Relaxed crystal structures

ZrSnO4 (Pnc2), relaxed in r2SCAN:
{"group": "Pnc2", "cell": {"a": 5.226, "b": 4.911, "c": 5.69}, "sites": [["Zr", "2a", 0, 0, 0], ["Sn", "2b", 0.5, 0, 0.3648], ["O", "4c", 0.1757, 0.217, 0.3004], ["O", "4c", 0.325, 0.7348, 0.5928]]}

Zr3TiO8 (P1), relaxed in r2SCAN:
{"group": "P1", "cell": {"a": 5.358, "b": 5.078, "c": 5.097, "alpha": 87.77, "beta": 82.52, "gamma": 90.87}, "sites": [["Ti", "1a", 0.035, 0.24, 0], ["Zr", "1a", 0.9432, 0.7467, 0.4756], ["Zr", "1a", 0.5066, 0.6714, 0.0324], ["Zr", "1a", 0.4439, 0.1726, 0.4837], ["O", "1a", 0.1692, 0.4402, 0.2909], ["O", "1a", 0.8654, 0.4931, 0.8368], ["O", "1a", 0.6604, 0.4998, 0.3411], ["O", "1a", 0.3587, 0.3939, 0.8192], ["O", "1a", 0.1064, 1.003, 0.72], ["O", "1a", 0.7759, 0.0027, 0.2049], ["O", "1a", 0.6138, -0.0956, 0.7005], ["O", "1a", 0.2639, 0.9422, 0.2232]]}

Zr7TiO16 (P1), relaxed in r2SCAN:
{"group": "P1", "cell": {"a": 5.317, "b": 7.237, "c": 7.102, "alpha": 90.18, "beta": 87.06, "gamma": 87.55}, "sites": [["Ti", "1a", 0.0306, 0.1168, 0.8833], ["Zr", "1a", 0.0322, 0.5614, 0.3945], ["Zr", "1a", 0.9285, 0.603, 0.8811], ["Zr", "1a", 0.971, 0.0851, 0.3597], ["Zr", "1a", 0.5267, 0.3412, 0.6258], ["Zr", "1a", 0.5087, 0.832, 0.1855], ["Zr", "1a", 0.4681, 0.3057, 0.1337], ["Zr", "1a", 0.4312, 0.8286, 0.664], ["O", "1a", 0.1208, 0.3579, 0.9791], ["O", "1a", 0.1726, 0.8445, 0.43], ["O", "1a", 0.8637, 0.6732, 0.1696], ["O", "1a", 0.8743, 0.1672, 0.6632], ["O", "1a", 0.6343, 0.4065, 0.8989], ["O", "1a", 0.6464, 0.9368, 0.4312], ["O", "1a", 0.3657, 0.5798, 0.2171], ["O", "1a", 0.3634, 0.1129, 0.7379], ["O", "1a", 0.0924, 0.8564, 0.8457], ["O", "1a", 0.2303, 0.2993, 0.4053], ["O", "1a", 0.7752, 0.0853, 0.1009], ["O", "1a", 0.7512, 0.6064, 0.6104], ["O", "1a", 0.7321, 0.3406, 0.3613], ["O", "1a", 0.5964, 0.7885, 0.9067], ["O", "1a", 0.2501, 0.5625, 0.6588], ["O", "1a", 0.2663, 0.0593, 0.1344]]}

Zr7TiO16 (P1), relaxed in r2SCAN:
{"group": "P1", "cell": {"a": 7.202, "b": 7.402, "c": 7.325, "alpha": 57.62, "beta": 60.13, "gamma": 59.96}, "sites": [["Ti", "1a", 0.1015, 0.8986, 0.1321], ["Zr", "1a", 0.591, 0.3962, 0.6209], ["Zr", "1a", 0.1341, 0.3415, 0.6155], ["Zr", "1a", 0.6448, 0.8477, 0.1057], ["Zr", "1a", 0.1086, 0.8778, 0.6364], ["Zr", "1a", 0.609, 0.3849, 0.1248], ["Zr", "1a", 0.1165, 0.3624, 0.0935], ["Zr", "1a", 0.6268, 0.8669, 0.5853], ["O", "1a", 0.309, 0.0142, 0.1044], ["O", "1a", 0.8095, 0.5186, 0.6096], ["O", "1a", 0.2495, 0.5978, 0.259], ["O", "1a", 0.7605, 0.0726, 0.7701], ["O", "1a", 0.1287, 0.2114, 0.4174], ["O", "1a", 0.6354, 0.7099, 0.9093], ["O", "1a", 0.4495, 0.3735, 0.9715], ["O", "1a", 0.9541, 0.8953, 0.4538], ["O", "1a", 0.7639, -0.0131, 0.1999], ["O", "1a", 0.2405, 0.5005, 0.7003], ["O", "1a", 0.7405, 0.4887, 0.2716], ["O", "1a", 0.2337, 0.9832, 0.7898], ["O", "1a", 0.0114, 0.7079, -0.0177], ["O", "1a", 0.5081, 0.2212, 0.4811], ["O", "1a", 0.4631, 0.7831, 0.4804], ["O", "1a", 0.9607, 0.2788, 0.9826]]}

ZrTiO4 (Pc), relaxed in r2SCAN:
{"group": "Pc", "cell": {"a": 4.966, "b": 4.96, "c": 5.37, "beta": 96.12}, "sites": [["Ti", "2a", 0, 0.2769, 0.955], ["Zr", "2a", 0.467, 0.782, 0.0409], ["O", "2a", 0.3213, 0.4402, 0.8536], ["O", "2a", 0.8351, 0.5421, 0.1217], ["O", "2a", 0.7069, 0.0445, 0.8655], ["O", "2a", 0.2002, 0.0495, 0.2057]]}

Zr3TiO8 (Pc), relaxed in r2SCAN:
{"group": "Pc", "cell": {"a": 9.942, "b": 5.327, "c": 5.071, "beta": 92.46}, "sites": [["Zr", "2a", 0, 0.7752, 0], ["Zr", "2a", 0.2452, 0.726, 0.5223], ["Zr", "2a", 0.5129, 0.7759, 0.0467], ["Ti", "2a", 0.7488, 0.6862, 0.5068], ["O", "2a", 0.1298, 0.964, 0.2636], ["O", "2a", 0.1082, 0.5375, 0.7581], ["O", "2a", 0.3516, 0.5987, 0.2018], ["O", "2a", 0.398, 0.9053, 0.7163], ["O", "2a", 0.6284, 0.9198, 0.3686], ["O", "2a", 0.6221, 0.5621, 0.7705], ["O", "2a", 0.8464, 0.6102, 0.1927], ["O", "2a", 0.8868, 0.8834, 0.654]]}

ZrTiO4 (Pca21), relaxed in LDA:
{"group": "Pca2_1", "cell": {"a": 5.206, "b": 9.586, "c": 4.967}, "sites": [["Zr", "4a", 0.0096, 0.1307, 0], ["Ti", "4a", 0.9345, 0.3805, 0.4256], ["O", "4a", 0.1649, 0.2496, 0.3146], ["O", "4a", 0.822, 0.2592, 0.7161], ["O", "4a", 0.2049, -0.0006, 0.7446], ["O", "4a", 0.1242, 0.5169, 0.5965]]}

ZrTiO4 (Pc), relaxed in r2SCAN:
{"group": "Pc", "cell": {"a": 14.535, "b": 5.298, "c": 5.027, "beta": 92.28}, "sites": [["Zr", "2a", 0.0886, 0.7622, 0.0113], ["Zr", "2a", 0.579, 0.7344, 0.5654], ["Zr", "2a", 0.9138, 0.7374, 0.491], ["Ti", "2a", 0.2549, 0.6836, 0.5996], ["Ti", "2a", 0.4139, 0.8162, 0.1177], ["Ti", "2a", 0.7458, 0.8077, 0.0268], ["O", "2a", 0.0013, 0.9469, 0.2617], ["O", "2a", 1.001, 0.5538, 0.7602], ["O", "2a", 0.1677, 0.9098, 0.7055], ["O", "2a", 0.1749, 0.5753, 0.2987], ["O", "2a", 0.3234, 0.6277, 0.9383], ["O", "2a", 0.3454, 0.8725, 0.4411], ["O", "2a", 0.4951, 0.9309, 0.8407], ["O", "2a", 0.4995, 0.5843, 0.2416], ["O", "2a", 0.6586, 0.5858, 0.8864], ["O", "2a", 0.6661, 0.9263, 0.3027], ["O", "2a", 0.8247, 0.9205, 0.7453], ["O", "2a", 0.8348, 0.5928, 0.1692]]}

ZrTiO4 (Pc), relaxed in r2SCAN:
{"group": "Pc", "cell": {"a": 24.18, "b": 5.324, "c": 5.028, "beta": 91.34}, "sites": [["Zr", "2a", 0.0531, 0.7633, 0.0072], ["Zr", "2a", 0.3473, 0.7343, 0.5396], ["Zr", "2a", 0.4536, 0.7656, 0.0517], ["Zr", "2a", 0.7471, 0.7333, 0.5831], ["Zr", "2a", 0.9481, 0.7363, 0.4954], ["Ti", "2a", 0.1528, 0.6829, 0.5863], ["Ti", "2a", 0.2481, 0.8175, 0.0967], ["Ti", "2a", 0.5528, 0.6824, 0.6314], ["Ti", "2a", 0.6482, 0.817, 0.1422], ["Ti", "2a", 0.8473, 0.8085, 0.0383], ["O", "2a", 0.001, 0.9448, 0.2645], ["O", "2a", 1.0001, 0.5559, 0.7636], ["O", "2a", 0.1005, 0.9084, 0.6973], ["O", "2a", 0.1049, 0.5757, 0.2887], ["O", "2a", 0.194, 0.6276, 0.9217], ["O", "2a", 0.2069, 0.8727, 0.4233], ["O", "2a", 0.2967, 0.9276, 0.8134], ["O", "2a", 0.2997, 0.5899, 0.2197], ["O", "2a", 0.403, 0.9362, 0.3229], ["O", "2a", 0.398, 0.5638, 0.8219], ["O", "2a", 0.5013, 0.9102, 0.7426], ["O", "2a", 0.5042, 0.5724, 0.3371], ["O", "2a", 0.5938, 0.6282, 0.9677], ["O", "2a", 0.6071, 0.8718, 0.4694], ["O", "2a", 0.6968, 0.9302, 0.8605], ["O", "2a", 0.6995, 0.5856, 0.2628], ["O", "2a", 0.7948, 0.5882, 0.9009], ["O", "2a", 0.7998, 0.9237, 0.3207], ["O", "2a", 0.8946, 0.9197, 0.752], ["O", "2a", 0.9006, 0.5941, 0.1771]]}

Zr4Ti3GeO16 (P1), relaxed in r2SCAN:
{"group": "P1", "cell": {"a": 5.385, "b": 9.557, "c": 5.032, "alpha": 90.04, "beta": 90.21, "gamma": 89.89}, "sites": [["Zr", "1a", 0.0125, 0.1325, 0], ["Zr", "1a", 0.9597, 0.8578, 0.4954], ["Zr", "1a", 0.5086, 0.8588, -0.0082], ["Zr", "1a", 0.4563, 0.1324, 0.495], ["Ge", "1a", 0.9057, 0.3755, 0.433], ["Ti", "1a", 0.0554, 0.6095, 0.9257], ["Ti", "1a", 0.4105, 0.6133, 0.4256], ["Ti", "1a", 0.5618, 0.3763, 0.9293], ["O", "1a", 0.1442, 0.2535, 0.317], ["O", "1a", 0.8225, 0.737, 0.8117], ["O", "1a", 0.6429, 0.7391, 0.3119], ["O", "1a", 0.3332, 0.2485, 0.8203], ["O", "1a", 0.814, 0.2565, 0.717], ["O", "1a", 0.1666, 0.7369, 0.2125], ["O", "1a", 0.3011, 0.7347, 0.7122], ["O", "1a", 0.675, 0.2554, 0.2231], ["O", "1a", 0.1519, 0.0095, 0.6902], ["O", "1a", 0.8208, 0.9776, 0.1849], ["O", "1a", 0.6499, 0.979, 0.6857], ["O", "1a", 0.3209, 0.0131, 0.1875], ["O", "1a", 0.1068, 0.5058, 0.5934], ["O", "1a", 0.8721, 0.4774, 0.1098], ["O", "1a", 0.6185, 0.475, 0.5865], ["O", "1a", 0.3703, 0.5129, 0.0893]]}

Zr11TiO24 (P1), relaxed in r2SCAN:
{"group": "P1", "cell": {"a": 15.894, "b": 5.052, "c": 5.083, "alpha": 89.26, "beta": 89.27, "gamma": 89.85}, "sites": [["Ti", "1a", 0.0135, 0.247, 0.008], ["Zr", "1a", 0.3397, 0.2203, -0.0057], ["Zr", "1a", 0.6736, 0.2173, -0.0181], ["Zr", "1a", 0.3194, 0.7515, 0.4957], ["Zr", "1a", 0.654, 0.7503, 0.4846], ["Zr", "1a", 0.9873, 0.7653, 0.4836], ["Zr", "1a", 0.1714, 0.755, 0.0028], ["Zr", "1a", 0.5063, 0.75, -0.0107], ["Zr", "1a", 0.8402, 0.7424, -0.0165], ["Zr", "1a", 0.1523, 0.2212, 0.5017], ["Zr", "1a", 0.4862, 0.2181, 0.4887], ["Zr", "1a", 0.8217, 0.2185, 0.4766], ["O", "1a", 0.0435, 0.4269, 0.3235], ["O", "1a", 0.3744, 0.4202, 0.3482], ["O", "1a", 0.7101, 0.4217, 0.3323], ["O", "1a", 0.2834, 0.5524, 0.8528], ["O", "1a", 0.6179, 0.5495, 0.8393], ["O", "1a", 0.9546, 0.5087, 0.841], ["O", "1a", 0.2081, 0.5529, 0.3537], ["O", "1a", 0.542, 0.5503, 0.3433], ["O", "1a", 0.8784, 0.556, 0.3387], ["O", "1a", 0.1173, 0.4279, 0.8475], ["O", "1a", 0.451, 0.4202, 0.8452], ["O", "1a", 0.7862, 0.4174, 0.8308], ["O", "1a", 0.065, 0.9707, 0.7639], ["O", "1a", 0.4042, 0.951, 0.7436], ["O", "1a", 0.736, 0.9518, 0.7322], ["O", "1a", 0.2539, 0.0229, 0.2485], ["O", "1a", 0.5882, 0.0199, 0.2368], ["O", "1a", 0.9276, 0.0326, 0.2068], ["O", "1a", 0.2367, 0.0207, 0.749], ["O", "1a", 0.571, 0.0198, 0.7376], ["O", "1a", 0.8982, -0.0208, 0.7056], ["O", "1a", 0.0891, 0.9539, 0.2607], ["O", "1a", 0.4208, 0.9503, 0.2429], ["O", "1a", 0.7568, 0.9503, 0.2306]]}
